Relaxed point defects in Sm2MgPdO6 (P21/c)

Each is one defect in a periodic cell, named by the atoms that it adds and removes. Nearby atoms may have rearranged, and its site needn't be the most stable one. Unless it was free, the lattice is the bulk crystal's, which may come from another functional.

Tm in place of one Pd atom (Mg8O48Pd7Sm16Tm, charge +1), loosely relaxed in r2SCAN:
80
Lattice="-10.778 0 0.0079 -5.356 5.6658 7.7278 5.356 5.6658 -7.7278" pbc="T T T"
Sm 2.53 5.303 -5.874
Sm -2.562 5.52 -5.949
O -0.333 5.822 -5.8
O -6.101 6.02 -5.837
O -3.61 6.803 -4.378
O 1.083 3.977 -4.234
O 1.699 6.712 -4.159
O -5.351 3.74 -4.047
Pd 0.035 5.656 -3.856
Tm -5.355 5.896 -3.822
Mg -8.096 8.521 -3.784
O -6.731 4.169 -3.544
O -1.646 4.544 -3.502
O -0.974 7.368 -3.508
O -6.59 7.405 -3.187
O -3.208 2.673 -1.967
Sm -0.063 3.202 -1.982
O -8.618 2.656 -1.927
O -4.692 5.369 -1.868
O 0.471 5.503 -1.936
Sm -2.53 6.021 -1.919
O -3.232 8.285 -1.945
Sm -5.478 8.913 -1.863
Sm -0.169 8.908 -1.943
Sm -5.459 3.081 -1.75
Sm -8.099 6.137 -1.798
O -8.73 8.399 -1.825
O -1.073 1.769 -0.472
O -7.017 4.522 -0.455
O -1.635 4.502 -0.378
O -1.053 7.389 -0.365
O -7.04 10.217 -0.369
O -1.681 10.171 -0.427
O -6.53 1.613 -0.286
O -6.469 7.431 -0.299
Mg -0.045 0.028 0.038
Pd -2.689 2.848 -0.024
Pd -8.069 2.855 -0.021
Mg -0.021 5.643 -0.002
Mg -5.344 5.661 -0.023
Pd -2.708 8.488 -0.018
Pd -8.106 8.57 0.061
O -3.723 1.179 0.335
O -9.645 4.024 0.326
O -4.325 9.6 0.349
O -9.164 1.218 0.366
O -9.102 6.826 0.376
O -3.732 6.835 0.437
O -4.318 3.924 0.45
O -9.7 9.701 0.507
Sm -10.724 2.597 1.776
Sm -10.731 8.037 1.799
O -7.456 3.038 1.87
O -2.201 3.002 1.919
Sm -2.81 5.283 1.946
O -11.341 5.786 1.947
O -5.899 5.847 1.933
Sm -5.299 8.132 1.915
O -2.172 8.673 1.893
Sm -5.231 2.471 1.985
Sm -8.145 5.295 1.95
O -7.577 8.835 1.962
O -9.699 3.983 3.378
O -9.188 6.864 3.398
O -4.324 3.988 3.509
O -3.778 6.763 3.468
Mg -8.055 2.825 3.814
Pd -5.386 5.659 3.848
Mg -7.98 8.448 3.848
Mg -2.673 8.376 3.835
Pd -10.764 5.651 3.865
O -7.024 4.56 4.211
O -6.387 7.345 4.209
O -12.347 4.523 4.303
O -11.895 7.184 4.405
O -10.157 5.508 5.757
O -4.912 5.519 5.785
Sm -13.423 5.998 5.795
Sm -7.921 6.052 5.771
Mg -10.68 5.682 7.674

Tm in place of one Pd atom (Mg8O48Pd7Sm16Tm, atomic moments summing to 1 μB), loosely relaxed in r2SCAN:
80
Lattice="-10.778 0 0.0079 -5.356 5.6658 7.7278 5.356 5.6658 -7.7278" pbc="T T T"
Mg 5.307 5.692 -7.675
Sm -2.552 5.483 -5.977
Sm 2.529 5.287 -5.858
O -0.321 5.82 -5.8
O -6.12 6.033 -5.828
O -3.619 6.807 -4.408
O 1.077 3.966 -4.232
O 1.698 6.709 -4.155
O -5.377 3.742 -4.083
Pd 0.032 5.652 -3.857
Tm -5.359 5.904 -3.814
Mg -8.098 8.52 -3.783
O -6.746 4.181 -3.565
O -1.649 4.546 -3.492
O -0.979 7.368 -3.509
O -6.584 7.417 -3.175
O -3.214 2.662 -1.961
Sm -0.045 3.196 -1.973
O -8.598 2.647 -1.931
O -4.674 5.351 -1.879
O 0.449 5.495 -1.938
Sm -2.519 6.033 -1.92
O -3.259 8.286 -1.947
Sm -0.16 8.909 -1.942
Sm -5.458 3.099 -1.766
O -8.741 8.428 -1.84
Sm -5.523 8.942 -1.823
Sm -8.132 6.175 -1.747
O -1.071 1.764 -0.47
O -7.026 4.535 -0.452
O -1.655 4.501 -0.389
O -1.053 7.382 -0.378
O -1.681 10.169 -0.422
O -6.94 10.367 -0.395
O -6.444 7.412 -0.286
O -6.45 1.713 -0.235
Mg -5.292 0.061 -0.071
Pd -2.687 2.845 -0.018
Pd -8.062 2.854 -0.023
Mg -0.043 5.595 0.015
Mg -5.342 5.67 -0.036
Pd -2.705 8.483 -0.019
Pd -8.118 8.581 0.077
O -9.138 1.199 0.345
O -9.708 3.931 0.278
O -3.696 1.174 0.356
O -9.18 6.651 0.373
O -3.719 6.824 0.425
O -4.314 9.602 0.36
O -4.312 3.929 0.452
O -9.723 9.738 0.533
Sm -10.721 2.578 1.795
Sm -10.69 8.017 1.757
O -2.193 3.008 1.922
O -7.471 3.054 1.873
Sm -8.153 5.301 1.922
Sm -2.83 5.28 1.947
O -5.898 5.842 1.934
Sm -5.323 8.13 1.901
O -2.148 8.66 1.888
Sm -5.246 2.468 1.968
O -11.385 5.778 1.962
O -7.581 8.833 1.992
O -9.69 4.006 3.348
O -3.796 6.779 3.446
O -9.195 6.876 3.379
O -4.326 3.991 3.496
Mg -8.071 2.83 3.814
Pd -5.386 5.659 3.847
Mg -2.661 8.361 3.827
Pd -10.763 5.656 3.864
Mg -7.977 8.447 3.861
O -7.009 4.543 4.228
O -6.393 7.337 4.22
O -12.344 4.524 4.315
O -11.897 7.176 4.44
O -10.101 5.52 5.739
O -4.919 5.523 5.787
Sm -13.42 5.984 5.823
Sm -7.89 6.05 5.777

Tm in place of one Pd atom (Mg20O120Pd19Sm40Tm, charge -1), relaxed in r2SCAN:
200
Lattice="-10.745 5.6658 7.7318 -10.811 5.6658 -7.716 -5.356 -11.3316 7.7278" pbc="T T T"
O -11.446 5.923 -5.885
O -9.682 3.882 -4.34
O -14.579 6.786 -4.254
Mg -8.093 2.81 -3.884
Tm -10.795 5.667 -3.853
Mg -13.514 2.846 -3.819
O -11.831 1.668 -3.435
O -12.518 4.487 -3.369
O -15.641 -0.176 -1.941
O -10.241 -0.179 -1.936
Sm -13.395 0.358 -1.926
Sm -7.996 0.364 -1.938
O -14.071 2.599 -1.874
O -8.619 2.64 -1.9
Sm -16.284 3.198 -1.92
Sm -10.869 3.175 -1.879
O -15.657 5.48 -1.936
Sm -13.42 6.041 -1.904
O -12.42 -1.151 -0.414
O -7.042 -1.154 -0.403
O -17.249 1.707 -0.383
O -11.865 1.699 -0.369
O -6.46 1.706 -0.395
O -17.827 4.506 -0.393
O -12.441 4.507 -0.373
O -17.241 7.371 -0.389
Pd -13.457 -2.823 0
Pd -8.08 -2.829 0.006
Mg -16.17 0.002 0.008
Mg -10.774 -0.002 0.012
Mg -5.387 0.001 -0.003
Mg -0.032 0.018 -0.014
Pd -13.485 2.824 0.02
Pd -8.075 2.823 0.021
Mg -10.745 5.646 0.023
Mg -16.171 5.662 0.014
Pd -18.856 8.495 0.01
O -14.5 -4.508 0.388
O -15.077 -1.699 0.387
O -9.695 -1.707 0.404
O -4.32 -1.719 0.386
O -14.523 1.152 0.434
O -9.121 1.15 0.42
O -3.732 1.156 0.394
O -15.096 3.953 0.408
O -19.893 6.818 0.424
O -14.509 6.816 0.422
O -20.486 9.616 0.395
O -9.686 3.925 0.477
Sm -13.523 -6.04 1.923
Sm -16.07 -3.175 1.895
Sm -10.659 -3.198 1.94
Sm -5.293 -3.209 1.923
O -7.535 -2.651 1.919
O -2.148 -2.653 1.915
O -18.322 -2.64 1.923
O -12.872 -2.598 1.894
Sm -13.548 -0.357 1.947
Sm -8.161 -0.366 1.946
Sm -2.797 -0.373 1.921
O -5.918 0.178 1.947
Sm -16.067 2.463 1.941
Sm -5.272 2.461 1.932
O -18.312 3.004 1.927
O -12.925 3.006 1.931
O -7.516 3 1.932
Sm -18.937 5.287 1.946
Sm -13.542 5.286 1.941
Sm -16.042 8.116 1.939
O -18.256 8.663 1.903
O -11.288 -5.479 1.957
Sm -18.947 -0.365 1.96
O -16.703 0.179 1.957
O -11.302 0.176 1.962
Sm -10.683 2.456 1.962
O -16.695 5.833 1.959
O -11.302 5.84 1.959
Sm -21.445 8.123 1.951
O -14.434 -4.481 3.378
O -9.721 -7.347 3.461
O -9.124 -4.549 3.481
O -3.759 -4.543 3.466
O -20.51 -1.671 3.474
O -15.113 -1.667 3.454
O -9.715 -1.674 3.462
O -4.388 -1.702 3.46
O -19.928 1.128 3.486
O -14.529 1.123 3.479
O -9.139 1.12 3.479
O -20.501 3.975 3.475
O -15.108 3.982 3.463
O -9.723 3.983 3.483
O -19.893 6.735 3.494
O -14.52 6.777 3.478
Mg -13.432 -2.846 3.84
Pd -10.75 -5.662 3.874
Pd -5.376 -5.663 3.862
Mg -18.851 -2.811 3.906
Mg -8.067 -2.833 3.869
Pd -21.545 0.007 3.882
Pd -16.154 0.01 3.869
Pd -10.757 -0.003 3.875
Pd -5.385 -0.004 3.863
Mg -18.844 2.833 3.876
Mg -13.456 2.83 3.876
Mg -8.065 2.83 3.872
Pd -21.535 5.655 3.883
Pd -16.144 5.659 3.871
Pd -10.761 5.666 3.871
O -12.368 -6.784 4.274
O -6.995 -6.786 4.258
O -11.749 -3.966 4.278
O -6.42 -3.993 4.276
O -17.795 -1.07 4.259
O -12.375 -1.123 4.271
O -7.011 -1.117 4.257
O -22.581 1.684 4.289
O -17.188 1.69 4.278
O -11.8 1.673 4.282
O -6.412 1.681 4.277
O -23.16 4.543 4.273
O -17.76 4.537 4.267
O -12.381 4.543 4.256
O -17.179 7.337 4.28
O -17.265 -3.884 4.369
O -8.617 -8.667 5.807
Sm -10.86 -8.127 5.805
Sm -5.45 -8.122 5.774
O -10.216 -5.844 5.79
Sm -13.334 -5.295 5.823
Sm -7.973 -5.3 5.792
O -13.986 -3.015 5.821
O -8.599 -3.015 5.819
Sm -21.648 -2.45 5.814
Sm -16.245 -2.457 5.804
Sm -10.841 -2.458 5.814
O -20.994 -0.167 5.794
O -15.61 -0.166 5.785
O -10.203 -0.177 5.786
Sm -24.146 0.38 5.812
Sm -18.753 0.379 5.807
Sm -13.36 0.361 5.797
Sm -7.961 0.372 5.796
O -13.994 2.639 5.817
O -24.763 2.661 5.82
O -19.376 2.662 5.826
O -8.601 2.653 5.815
Sm -21.621 3.203 5.81
Sm -16.23 3.199 5.81
Sm -10.846 3.203 5.811
O -15.598 5.48 5.783
Sm -13.357 6.045 5.78
O -15.497 -5.924 5.905
O -19.435 -2.996 5.852
O -6.445 -9.591 7.26
O -12.398 -6.824 7.344
O -7.011 -6.817 7.317
O -17.796 -1.152 7.33
O -12.398 -1.151 7.322
O -23.179 -1.15 7.331
O -22.591 1.713 7.344
O -17.21 1.711 7.34
O -11.828 1.7 7.328
O -12.413 4.493 7.281
O -17.202 -3.948 7.362
O -11.812 -3.947 7.352
Pd -8.055 -8.49 7.718
Mg -10.744 -5.667 7.741
Pd -18.833 -2.829 7.744
Pd -13.436 -2.826 7.74
Pd -8.054 -2.837 7.731
Mg -21.517 0.004 7.739
Mg -16.135 -0.002 7.736
Mg -10.743 0.002 7.732
Pd -13.442 2.825 7.727
O -9.671 -7.372 8.133
O -9.09 -4.512 8.141
O -20.449 -1.705 8.143
O -15.05 -1.701 8.14
O -9.667 -1.712 8.129
O -19.861 1.159 8.146
O -14.481 1.15 8.146
O -14.464 -4.494 8.188
Sm -13.52 -6.046 9.69
O -11.28 -5.48 9.686
Sm -16.033 -3.204 9.658
Sm -10.648 -3.199 9.659
O -18.277 -2.653 9.655
O -12.883 -2.639 9.651
Sm -18.917 -0.372 9.674
Sm -13.517 -0.361 9.671
O -16.675 0.177 9.682
O -11.267 0.166 9.683
O -14.497 -4.544 11.213
O -15.078 -1.673 11.186
Mg -18.813 -2.831 11.598
Mg -13.422 -2.83 11.591
O -12.358 -6.777 11.99
O -17.155 -3.984 11.987
O -15.575 -5.841 13.51
